Relaxed structures from a DFT study of Ta(NtBu)(NMe2)3 adsorbed on α-cristobalite SiO2(101) with 4.9 single silanols per nm²

They can include metastable forms and reference structures, such as a clean host or a free molecule. Learned potentials proposed many of the starting structures, and made any amorphous part.

A slab (C10H43N4O64Si32Ta), relaxed in r2SCAN+rVV10 with the first 40 atoms held:
154
Lattice="12.8567 0 0 -2.0524 12.6918 0 0 0 32" pbc="T T F"
H 7.08 2.814 5
H 3.353 5.987 5
H -0.375 9.16 5
H 8.755 12.333 5
H 1.73 0.184 5.474
H 10.859 3.357 5.474
H 7.132 6.53 5.474
H 3.405 9.703 5.474
O 5.86 1.102 6.332
O 2.133 4.275 6.332
O 11.262 7.448 6.332
O 7.535 10.621 6.332
Si 6.589 2.542 6.355
Si 2.862 5.715 6.355
Si -0.866 8.888 6.355
Si 8.264 12.061 6.355
Si 2.254 0.294 6.843
O 9.267 0.518 6.773
Si 11.383 3.467 6.843
O 5.539 3.691 6.773
Si 7.656 6.64 6.843
O 1.812 6.864 6.773
Si 3.929 9.813 6.843
O 10.941 10.037 6.773
O 0 2.816 6.898
O 9.129 5.989 6.898
O 5.402 9.162 6.898
O 1.675 12.335 6.898
Si 5.232 0.017 7.345
O 2.383 1.84 7.29
Si 1.505 3.19 7.345
O 11.512 5.013 7.29
Si 10.634 6.363 7.345
O 7.785 8.186 7.29
Si 6.907 9.536 7.345
O 4.058 11.358 7.29
O 7.806 2.577 7.414
O 4.078 5.75 7.414
O 0.351 8.923 7.414
O 9.48 12.096 7.414
Si 10.781 11.24 7.85
Si 9.105 1.718 7.853
O 10.407 2.674 7.864
Si 5.377 4.894 7.856
O 6.682 5.845 7.864
Si 1.647 8.066 7.851
O 2.954 9.015 7.865
O -0.774 12.196 7.862
O 5.274 0.653 8.826
O 1.534 3.827 8.825
O 10.634 6.988 8.833
O 6.948 10.155 8.83
O 8.915 1.137 9.349
O 1.41 7.51 9.349
O 5.17 4.35 9.365
O 10.605 10.674 9.351
O 0.035 2.175 10.215
O 1.771 11.648 10.207
Si 4.606 0.377 10.261
Si 0.847 3.576 10.257
O 9.186 5.356 10.303
Si 9.98 6.77 10.291
O 5.465 8.507 10.258
Si 6.27 9.915 10.268
O 3.577 1.578 10.592
O -0.153 4.793 10.597
O 8.983 7.994 10.627
O 5.25 11.135 10.553
Si 9.375 1.348 10.888
Si 5.632 4.536 10.907
Si 1.916 7.684 10.876
Si 11.08 10.899 10.883
O 3.384 7.045 11.034
O 10.85 0.744 11.145
O 7.101 3.913 11.13
O -0.308 10.282 11.139
O 9.476 2.913 11.264
O 2.057 9.242 11.297
O -1.656 12.469 11.253
O 5.743 0.368 11.41
Si 12.394 1.138 11.364
O 1.999 3.548 11.395
Si 8.644 4.292 11.405
O 5.736 6.088 11.35
O 11.159 6.776 11.397
Si 4.904 7.472 11.38
O 7.415 9.923 11.409
Si 1.244 10.636 11.364
Si 3.331 2.698 11.735
O 8.328 0.553 11.832
O 4.581 3.718 11.834
Si -0.387 5.904 11.755
O 0.884 6.902 11.846
Si 8.775 9.119 11.783
O 10.022 10.145 11.834
Si 5.033 12.207 11.752
O -0.237 1.839 12.823
O 1.472 11.364 12.812
O 8.788 4.908 12.899
O 5.087 8.128 12.855
H 4.917 9.075 12.962
O 4.787 11.351 13.1
H 3.337 1.047 13.243
H 0.669 1.8 13.157
O 3.012 1.952 13.153
H -0.464 4.233 13.24
H 9.675 5.137 13.201
O -0.704 5.164 13.169
H 2.374 11.333 13.166
O 8.675 8.464 13.257
H 7.913 7.908 13.44
H 6.226 2.681 13.515
H 7.52 11.454 13.573
H 5.153 11.624 14.016
H 7.66 1.803 14.085
H 10.008 0.253 14.421
C 6.834 2.441 14.394
C 7.919 11.856 14.505
H 8.938 11.48 14.621
H 2.205 9.7 14.727
H 7.246 3.384 14.774
H 6.516 9.501 14.882
H 4.258 2.889 15.111
H 0.724 11.577 15.262
N 6.039 1.776 15.415
H 3.862 9.695 15.375
N 5.707 11.956 15.545
C 2.828 9.958 15.593
C 7.055 11.436 15.699
C 6.985 9.908 15.78
C 4.966 2.634 15.905
H 7.984 9.476 15.862
N 2.723 11.37 15.926
C 1.34 11.771 16.148
Ta 4.186 12.679 16.223
H 5.38 3.566 16.311
H 3.326 0.148 16.374
H 2.484 9.336 16.431
H 6.393 9.604 16.647
H 4.413 2.146 16.714
H 9.76 0.394 16.944
H 0.901 11.225 16.993
C 7.662 11.995 16.99
H 8.674 11.612 17.14
H 7.049 11.712 17.849
H 7.338 2.11 18
N 6.345 0.266 18.188
H 3.357 11.158 18.731
C 7.058 1.389 18.771
C 3.897 11.987 19.191
H 7.976 1.062 19.278
H 6.433 1.907 19.512
H 4.77 11.577 19.719
H 3.243 12.447 19.945

A slab (C10H43N4O64Si32Ta), relaxed in r2SCAN+rVV10 with the first 40 atoms held:
154
Lattice="12.8567 0 0 -2.0524 12.6918 0 0 0 32" pbc="T T F"
H 7.08 2.814 5
H 3.353 5.987 5
H -0.375 9.16 5
H 8.755 12.333 5
H 1.73 0.184 5.474
H 10.859 3.357 5.474
H 7.132 6.53 5.474
H 3.405 9.703 5.474
O 5.86 1.102 6.332
O 2.133 4.275 6.332
O 11.262 7.448 6.332
O 7.535 10.621 6.332
Si 6.589 2.542 6.355
Si 2.862 5.715 6.355
Si -0.866 8.888 6.355
Si 8.264 12.061 6.355
Si 2.254 0.294 6.843
O 9.267 0.518 6.773
Si 11.383 3.467 6.843
O 5.539 3.691 6.773
Si 7.656 6.64 6.843
O 1.812 6.864 6.773
Si 3.929 9.813 6.843
O 10.941 10.037 6.773
O 0 2.816 6.898
O 9.129 5.989 6.898
O 5.402 9.162 6.898
O 1.675 12.335 6.898
Si 5.232 0.017 7.345
O 2.383 1.84 7.29
Si 1.505 3.19 7.345
O 11.512 5.013 7.29
Si 10.634 6.363 7.345
O 7.785 8.186 7.29
Si 6.907 9.536 7.345
O 4.058 11.358 7.29
O 7.806 2.577 7.414
O 4.078 5.75 7.414
O 0.351 8.923 7.414
O 9.48 12.096 7.414
Si 9.107 1.721 7.844
Si 10.775 11.236 7.85
O 10.406 2.679 7.865
Si 5.376 4.889 7.858
O 6.68 5.845 7.865
Si 1.652 8.071 7.865
O 2.963 9.012 7.86
O -0.779 12.191 7.864
O 5.305 0.667 8.81
O 1.526 3.81 8.837
O 10.651 6.985 8.833
O 6.908 10.168 8.832
O 8.929 1.138 9.341
O 10.519 10.652 9.331
O 5.177 4.319 9.36
O 1.469 7.572 9.395
O 1.769 11.623 10.088
Si 4.559 0.358 10.206
O 0.014 2.181 10.25
O 9.161 5.331 10.245
Si 0.862 3.564 10.283
Si 9.969 6.738 10.266
O 5.512 8.45 10.258
Si 6.254 9.889 10.273
O 3.534 1.575 10.48
O -0.108 4.812 10.624
O 8.956 7.952 10.598
O 5.199 11.059 10.647
Si 11.057 10.852 10.847
Si 9.384 1.351 10.875
Si 5.6 4.477 10.916
Si 1.893 7.818 10.948
O -0.332 10.239 10.995
O 10.842 0.748 11.182
O 7.094 3.917 11.175
O 3.362 7.192 11.221
O -1.698 12.421 11.216
O 9.466 2.912 11.275
O 5.665 6.034 11.346
O 5.715 0.41 11.357
Si 12.402 1.109 11.379
O 2.006 3.502 11.426
Si 8.642 4.295 11.385
O 11.114 6.739 11.407
Si 4.928 7.466 11.418
O 1.997 9.356 11.405
O 7.42 9.947 11.398
Si 1.168 10.778 11.379
Si 3.32 2.59 11.724
Si 8.747 9.083 11.738
Si 4.977 12.259 11.702
O 8.316 0.54 11.786
O 4.578 3.619 11.834
Si -0.382 5.933 11.759
O 10.018 10.072 11.83
O 0.839 6.982 11.862
O 1.296 11.679 12.661
H 3.177 0.722 12.944
O -0.187 1.75 12.856
O 8.887 4.974 12.852
O 5.23 8.179 12.863
O 3.057 1.709 13.059
H 6.154 8.148 13.15
H 0.73 1.676 13.16
H 9.805 4.955 13.157
O -0.713 5.201 13.182
O 8.394 8.357 13.161
O 4.751 11.578 13.2
H -0.32 4.334 13.327
H 8.754 7.473 13.297
H 5.165 10.705 13.276
H 6.113 2.321 13.602
H 7.566 1.337 13.852
H 2.241 11.217 13.88
H 6.955 12.34 14.109
H 3.497 9.155 14.186
H 7.706 10.741 14.219
C 6.805 1.929 14.356
H 1.749 8.971 14.386
H 7.314 2.781 14.824
C 2.648 9.427 14.812
C 7.243 11.549 14.8
N 2.493 10.896 14.863
H 0.399 10.848 15.101
N 6.097 1.148 15.363
H 4.513 2.514 15.511
H 8.017 11.953 15.466
N 6.11 11.058 15.578
C 1.272 11.253 15.618
Ta 4.292 11.905 15.631
H 1.177 12.338 15.658
H 2.801 9.039 15.821
H 7.078 9.245 16.027
C 5.24 2.012 16.161
C 6.577 10.074 16.544
H 1.335 10.859 16.631
H 5.83 2.785 16.671
H 4.7 1.433 16.906
H 5.745 9.669 17.116
H 7.302 10.512 17.243
N 3.853 11.673 17.333
H 2.227 9.773 18.397
H 3.923 9.301 18.584
H 1.565 12.246 18.625
C 3.584 11.443 18.724
C 3.151 9.987 18.938
H 4.845 0.733 19.115
H 5.66 11.037 19.213
C 2.476 12.385 19.211
H 7.256 0.048 19.347
C 4.866 11.718 19.522
H 2.977 9.791 19.998
H 2.243 12.193 20.261
H 4.688 11.585 20.592

A slab (C10H43N4O64Si32Ta), relaxed in r2SCAN+rVV10 with the first 40 atoms held:
154
Lattice="12.8567 0 0 -2.0524 12.6918 0 0 0 32" pbc="T T F"
H 7.08 2.814 5
H 3.353 5.987 5
H -0.375 9.16 5
H 8.755 12.333 5
H 1.73 0.184 5.474
H 10.859 3.357 5.474
H 7.132 6.53 5.474
H 3.405 9.703 5.474
O 5.86 1.102 6.332
O 2.133 4.275 6.332
O 11.262 7.448 6.332
O 7.535 10.621 6.332
Si 6.589 2.542 6.355
Si 2.862 5.715 6.355
Si -0.866 8.888 6.355
Si 8.264 12.061 6.355
Si 2.254 0.294 6.843
O 9.267 0.518 6.773
Si 11.383 3.467 6.843
O 5.539 3.691 6.773
Si 7.656 6.64 6.843
O 1.812 6.864 6.773
Si 3.929 9.813 6.843
O 10.941 10.037 6.773
O 0 2.816 6.898
O 9.129 5.989 6.898
O 5.402 9.162 6.898
O 1.675 12.335 6.898
Si 5.232 0.017 7.345
O 2.383 1.84 7.29
Si 1.505 3.19 7.345
O 11.512 5.013 7.29
Si 10.634 6.363 7.345
O 7.785 8.186 7.29
Si 6.907 9.536 7.345
O 4.058 11.358 7.29
O 7.806 2.577 7.414
O 4.078 5.75 7.414
O 0.351 8.923 7.414
O 9.48 12.096 7.414
Si 1.649 8.063 7.848
Si 9.106 1.718 7.853
O 10.407 2.675 7.864
Si 5.377 4.893 7.854
O 6.681 5.846 7.864
O 2.952 9.018 7.865
Si 10.782 11.239 7.852
O -0.775 12.196 7.863
O 5.241 0.66 8.825
O 1.534 3.841 8.818
O 10.633 6.992 8.832
O 6.936 10.177 8.822
O 8.925 1.136 9.35
O 1.436 7.472 9.336
O 5.178 4.339 9.36
O 10.616 10.666 9.354
O 0.076 2.171 10.217
O 5.478 8.517 10.245
Si 4.599 0.41 10.28
Si 0.856 3.591 10.253
O 9.209 5.353 10.316
Si 9.991 6.772 10.295
Si 6.272 9.932 10.265
O 1.768 11.681 10.266
O 3.582 1.613 10.641
O -0.165 4.792 10.592
O 8.982 7.987 10.635
O 5.238 11.129 10.59
Si 9.4 1.347 10.884
Si 5.664 4.533 10.894
Si 1.945 7.666 10.859
Si -1.757 10.885 10.886
O 10.879 0.749 11.134
O 7.126 3.895 11.112
O 3.418 7.039 11.053
O 2.085 9.232 11.229
O -0.292 10.267 11.152
O 9.504 2.911 11.264
O 5.788 6.092 11.307
O -1.643 12.454 11.254
O 5.777 0.428 11.387
Si 12.425 1.134 11.36
O 2.013 3.605 11.382
Si 8.662 4.283 11.409
O 11.178 6.796 11.394
Si 4.946 7.465 11.361
O 7.43 9.949 11.39
Si 1.264 10.614 11.383
Si -0.375 5.911 11.749
O 8.364 0.544 11.833
Si 3.338 2.761 11.758
O 4.611 3.751 11.845
O 0.91 6.893 11.833
Si 8.771 9.124 11.776
O 10.04 10.123 11.838
Si 5.038 12.237 11.757
O -0.2 1.832 12.82
O 5.187 8.102 12.841
O 8.788 4.89 12.907
O 1.529 11.23 12.868
H 5.035 9.046 12.983
H 0.711 1.802 13.147
H 2.456 11.196 13.149
O 4.751 11.433 13.13
O 2.957 2.102 13.199
H 9.669 5.132 13.216
O -0.695 5.182 13.167
H -0.429 4.26 13.255
O 8.61 8.482 13.255
H 7.787 8.009 13.418
H 3.507 1.393 13.547
H 8.897 11.721 13.55
H 6.475 1.651 13.576
H 9.75 0.237 14.048
H 4.933 11.873 14.035
C 8.5 12.285 14.403
C 6.797 2.05 14.539
H 7.871 2.239 14.488
H 4.73 0.209 14.734
H 6.287 3.006 14.683
H 11.366 0.223 14.786
H 3.693 8.688 14.844
H 9.43 9.844 15.142
H 5.829 7.625 15.293
N 8.011 11.39 15.436
H 3.353 10.292 15.538
N 5.18 12.55 15.545
C 4.974 0.746 15.657
C 6.47 1.084 15.684
H 4.366 1.652 15.715
C 3.832 9.331 15.721
C 9.062 10.509 15.93
N 5.242 9.52 16.022
C 5.93 8.248 16.19
Ta 6.22 11.229 16.243
H 9.904 11.1 16.313
H 6.996 8.399 16.378
H 4.71 0.095 16.493
H 3.318 8.846 16.563
H 8.698 9.891 16.758
C 6.818 1.748 17.021
H 7.879 2.008 17.043
H 5.517 7.686 17.039
H 6.235 2.66 17.168
H 6.615 1.062 17.847
H 10.151 0.09 17.957
N 6.497 11.443 18.2
C 7.459 12.382 18.746
H 4.944 10.165 18.803
H 9.012 0.536 19.24
C 5.648 10.879 19.232
H 8.101 11.894 19.492
H 5.073 11.659 19.751
H 6.248 10.356 19.989

A slab (C10H43N4O64Si32Ta), relaxed in r2SCAN+rVV10 with the first 40 atoms held:
154
Lattice="12.8567 0 0 -2.0524 12.6918 0 0 0 32" pbc="T T F"
H 7.08 2.814 5
H 3.353 5.987 5
H -0.375 9.16 5
H 8.755 12.333 5
H 1.73 0.184 5.474
H 10.859 3.357 5.474
H 7.132 6.53 5.474
H 3.405 9.703 5.474
O 5.86 1.102 6.332
O 2.133 4.275 6.332
O 11.262 7.448 6.332
O 7.535 10.621 6.332
Si 6.589 2.542 6.355
Si 2.862 5.715 6.355
Si -0.866 8.888 6.355
Si 8.264 12.061 6.355
Si 2.254 0.294 6.843
O 9.267 0.518 6.773
Si 11.383 3.467 6.843
O 5.539 3.691 6.773
Si 7.656 6.64 6.843
O 1.812 6.864 6.773
Si 3.929 9.813 6.843
O 10.941 10.037 6.773
O 0 2.816 6.898
O 9.129 5.989 6.898
O 5.402 9.162 6.898
O 1.675 12.335 6.898
Si 5.232 0.017 7.345
O 2.383 1.84 7.29
Si 1.505 3.19 7.345
O 11.512 5.013 7.29
Si 10.634 6.363 7.345
O 7.785 8.186 7.29
Si 6.907 9.536 7.345
O 4.058 11.358 7.29
O 7.806 2.577 7.414
O 4.078 5.75 7.414
O 0.351 8.923 7.414
O 9.48 12.096 7.414
Si 1.646 8.065 7.849
Si 9.104 1.717 7.859
O 10.408 2.671 7.865
Si 5.377 4.892 7.854
O 6.682 5.844 7.864
O 2.953 9.014 7.866
Si 10.783 11.24 7.851
O -0.774 12.197 7.863
O 5.265 0.693 8.8
O 1.54 3.826 8.827
O 10.672 6.988 8.828
O 6.912 10.154 8.843
O 1.396 7.499 9.34
O 8.911 1.153 9.366
O 5.173 4.325 9.354
O 10.617 10.672 9.354
Si 4.609 0.388 10.231
O 0.071 2.153 10.219
O 9.232 5.307 10.246
O 1.832 11.629 10.168
Si 0.871 3.562 10.264
Si 10.01 6.73 10.27
O 5.514 8.461 10.269
Si 6.297 9.879 10.316
O 3.538 1.544 10.586
O -0.142 4.766 10.614
O 8.995 7.938 10.597
O 5.277 11.073 10.709
Si 9.385 1.339 10.907
Si 5.644 4.501 10.894
Si 1.926 7.667 10.858
Si -1.753 10.884 10.884
O 3.386 7.007 10.99
O 10.866 0.74 11.136
O 7.128 3.909 11.108
O -0.269 10.298 11.129
O 5.786 0.443 11.328
O 9.491 2.9 11.312
O 5.726 6.048 11.341
O 2.073 9.223 11.273
Si 1.292 10.633 11.335
O -1.654 12.449 11.276
Si 12.41 1.126 11.367
O 2.026 3.549 11.4
Si 8.667 4.287 11.379
O 11.17 6.745 11.398
Si 4.899 7.444 11.376
O 7.482 9.884 11.418
Si 3.341 2.668 11.736
O 4.621 3.65 11.819
Si -0.368 5.887 11.761
O 0.899 6.89 11.843
Si 8.827 9.051 11.768
O 10.067 10.09 11.827
Si 5.01 12.251 11.787
O 8.359 0.53 11.867
O -0.225 1.834 12.825
O 8.829 4.996 12.841
O 5.032 8.21 12.778
O 1.562 11.38 12.765
H 2.491 11.374 13.058
H 3.305 0.996 13.206
H 0.682 1.795 13.159
O 3.021 1.918 13.151
H 9.731 5.058 13.181
O -0.681 5.164 13.187
H 8.45 7.413 13.228
O 8.755 8.327 13.214
O 4.497 11.688 13.217
H -0.412 4.241 13.272
H 3.494 5.656 13.467
H 4.719 7.867 13.661
H 4.914 11.02 13.797
H 6.048 5.923 13.869
H 0.672 9.295 14.026
H 7.12 10.729 14.295
H 1.576 7.814 14.405
H 3.527 4.233 14.516
C 3.415 5.319 14.503
H 6.734 9.017 14.491
C 1.121 8.705 14.832
H 6.022 4.513 14.929
H 2.416 5.572 14.866
C 5.885 5.597 14.897
C 6.766 9.97 15.008
H 1.217 11.371 15.207
N 4.317 7.42 15.317
C 4.482 5.981 15.384
H 6.645 6.063 15.529
H 0.31 8.398 15.506
N 5.449 10.313 15.534
H 5.739 12.413 15.473
N 2.116 9.485 15.552
H 7.513 9.913 15.811
Ta 3.971 9.038 16.042
C 1.571 10.747 16.034
C 5.464 11.623 16.181
H 2.322 11.312 16.596
H 4.481 11.876 16.586
H 0.725 10.567 16.71
C 4.301 5.516 16.833
H 4.392 4.429 16.904
H 6.185 11.643 17.009
H 3.316 5.808 17.203
H 5.06 5.971 17.473
H 6.066 8.901 18.025
N 3.959 8.953 18.023
H 1.891 8.885 18.356
C 5.226 8.799 18.718
C 2.825 8.766 18.905
H 5.303 7.812 19.197
H 2.831 7.763 19.355
H 5.342 9.561 19.5
H 2.841 9.496 19.725

A slab (C10H43N4O64Si32Ta), relaxed in r2SCAN+rVV10 with the first 40 atoms held:
154
Lattice="12.8567 0 0 -2.0524 12.6918 0 0 0 32" pbc="T T F"
H 7.08 2.814 5
H 3.353 5.987 5
H -0.375 9.16 5
H 8.755 12.333 5
H 1.73 0.184 5.474
H 10.859 3.357 5.474
H 7.132 6.53 5.474
H 3.405 9.703 5.474
O 5.86 1.102 6.332
O 2.133 4.275 6.332
O 11.262 7.448 6.332
O 7.535 10.621 6.332
Si 6.589 2.542 6.355
Si 2.862 5.715 6.355
Si -0.866 8.888 6.355
Si 8.264 12.061 6.355
Si 2.254 0.294 6.843
O 9.267 0.518 6.773
Si 11.383 3.467 6.843
O 5.539 3.691 6.773
Si 7.656 6.64 6.843
O 1.812 6.864 6.773
Si 3.929 9.813 6.843
O 10.941 10.037 6.773
O 0 2.816 6.898
O 9.129 5.989 6.898
O 5.402 9.162 6.898
O 1.675 12.335 6.898
Si 5.232 0.017 7.345
O 2.383 1.84 7.29
Si 1.505 3.19 7.345
O 11.512 5.013 7.29
Si 10.634 6.363 7.345
O 7.785 8.186 7.29
Si 6.907 9.536 7.345
O 4.058 11.358 7.29
O 7.806 2.577 7.414
O 4.078 5.75 7.414
O 0.351 8.923 7.414
O 9.48 12.096 7.414
Si 10.775 11.238 7.845
Si 9.108 1.719 7.853
O 10.404 2.681 7.862
Si 5.375 4.885 7.855
O 6.676 5.847 7.864
Si 1.655 8.072 7.862
O 2.958 9.021 7.861
O -0.775 12.186 7.866
O 5.296 0.685 8.792
O 1.523 3.817 8.833
O 10.65 6.992 8.832
O 6.873 10.184 8.829
O 5.176 4.269 9.333
O 10.516 10.647 9.326
O 8.96 1.139 9.357
O 1.499 7.585 9.403
Si 4.547 0.507 10.199
O 1.707 11.775 10.191
O -0.015 2.236 10.271
Si 0.863 3.604 10.288
O 9.117 5.384 10.251
Si 9.952 6.772 10.263
O 5.441 8.551 10.298
Si 6.212 9.978 10.285
O 3.537 1.734 10.407
O -0.098 4.877 10.589
O 8.961 8.009 10.579
O 5.189 11.169 10.662
Si 11.021 10.889 10.841
Si 9.383 1.384 10.902
Si 5.574 4.48 10.887
Si 1.895 7.845 10.957
O -0.36 10.277 11.02
O 9.463 2.961 11.247
O 7.07 3.933 11.184
O 5.66 6.065 11.193
O -1.705 12.457 11.178
O 5.711 0.547 11.32
O 10.844 0.803 11.262
O 3.353 7.249 11.318
Si 12.413 1.155 11.406
O 1.978 3.553 11.449
Si 8.615 4.325 11.378
O 11.092 6.761 11.413
Si 4.941 7.482 11.412
O 1.985 9.41 11.374
O 7.405 10 11.383
Si 1.138 10.795 11.35
Si -0.39 5.968 11.745
Si 8.721 9.131 11.72
O 8.302 0.614 11.825
Si 3.293 2.617 11.774
O 4.543 3.698 11.846
O 9.996 10.117 11.838
Si 4.937 12.347 11.754
O 0.81 7.049 11.864
O 1.262 11.565 12.777
H 1.111 12.551 12.808
O -0.08 1.743 12.881
O 8.859 4.99 12.855
O 5.357 8.041 12.895
O 3.103 1.661 13.015
H 0.871 1.704 13.096
H 6.316 8.09 13.051
O 8.353 8.378 13.131
H 9.778 4.965 13.157
O -0.692 5.218 13.164
O 4.589 11.764 13.206
H -0.266 4.364 13.301
H 8.75 7.51 13.27
H 7.021 1.82 13.404
H 2.395 9.581 13.802
H 4.639 1.318 13.897
H 5.992 3.186 13.852
H 4.771 9.471 14.122
C 6.435 2.255 14.208
H 7.454 11.943 14.185
H 3.029 7.998 14.294
C 2.878 9.034 14.609
N 5.365 1.328 14.652
N 4.179 9.661 14.934
H 1.073 11.416 15.03
H 9.197 1.533 15.134
H 7.091 2.459 15.052
Ta 4.037 11.914 15.082
H 7.472 10.52 15.238
C 7.706 11.585 15.186
H 8.783 11.703 15.331
H 4.394 2.988 15.528
H 2.244 9.056 15.493
C 4.661 1.961 15.791
H 4.807 7.894 15.919
H 3.752 1.411 16.012
N 5.508 12.232 16.002
C 9.368 1.163 16.146
C 4.787 8.975 16.088
C 1.212 11.474 16.111
H 5.8 9.342 16.236
C 6.927 12.377 16.245
H 10.428 1.29 16.377
N 2.609 11.683 16.462
H 0.587 12.295 16.49
H 0.823 10.549 16.557
H 5.311 1.963 16.666
H 8.782 1.764 16.846
H 4.2 9.192 16.98
C 7.245 11.852 17.649
H 6.949 10.806 17.746
C 2.767 11.767 17.903
H 8.316 11.927 17.852
H 3.814 11.911 18.162
H 2.182 12.604 18.311
H 2.399 10.853 18.392
H 6.707 12.432 18.402

The free adsorbate (C10H27N4Ta), relaxed in r2SCAN+rVV10:
42
C10H27N4Ta
Ta -0.579 0.185 0.046
C 2.277 -2.513 -0.883
C 2.305 -1.003 -0.619
C 3.052 -0.722 0.691
C 3.015 -0.293 -1.779
N 0.958 -0.52 -0.523
H 1.765 -3.027 -0.067
H 3.29 -2.914 -0.966
H 1.742 -2.723 -1.811
H 4.081 -1.089 0.647
H 2.542 -1.212 1.523
H 3.073 0.351 0.887
H 3.049 0.783 -1.598
H 4.038 -0.658 -1.892
H 2.477 -0.469 -2.712
C -1.238 -0.135 3.056
N -0.604 0.629 2.002
C 0.32 1.614 2.531
H -1.813 0.519 3.728
H -1.921 -0.876 2.636
H -0.5 -0.668 3.673
H 0.791 2.177 1.721
H 1.119 1.148 3.126
H -0.2 2.334 3.18
C -1.891 2.793 -0.59
N -0.804 1.899 -0.947
C -0.051 2.405 -2.077
H -2.412 2.44 0.304
H -2.628 2.888 -1.4
H -1.514 3.801 -0.368
H 0.751 1.715 -2.331
H -0.693 2.534 -2.959
H 0.389 3.387 -1.85
C -1.916 -2.49 -0.868
N -1.99 -1.164 -0.29
C -3.363 -0.736 -0.086
H -0.876 -2.769 -1.02
H -2.388 -3.232 -0.21
H -2.437 -2.533 -1.835
H -3.401 0.267 0.352
H -3.928 -0.711 -1.028
H -3.889 -1.41 0.603
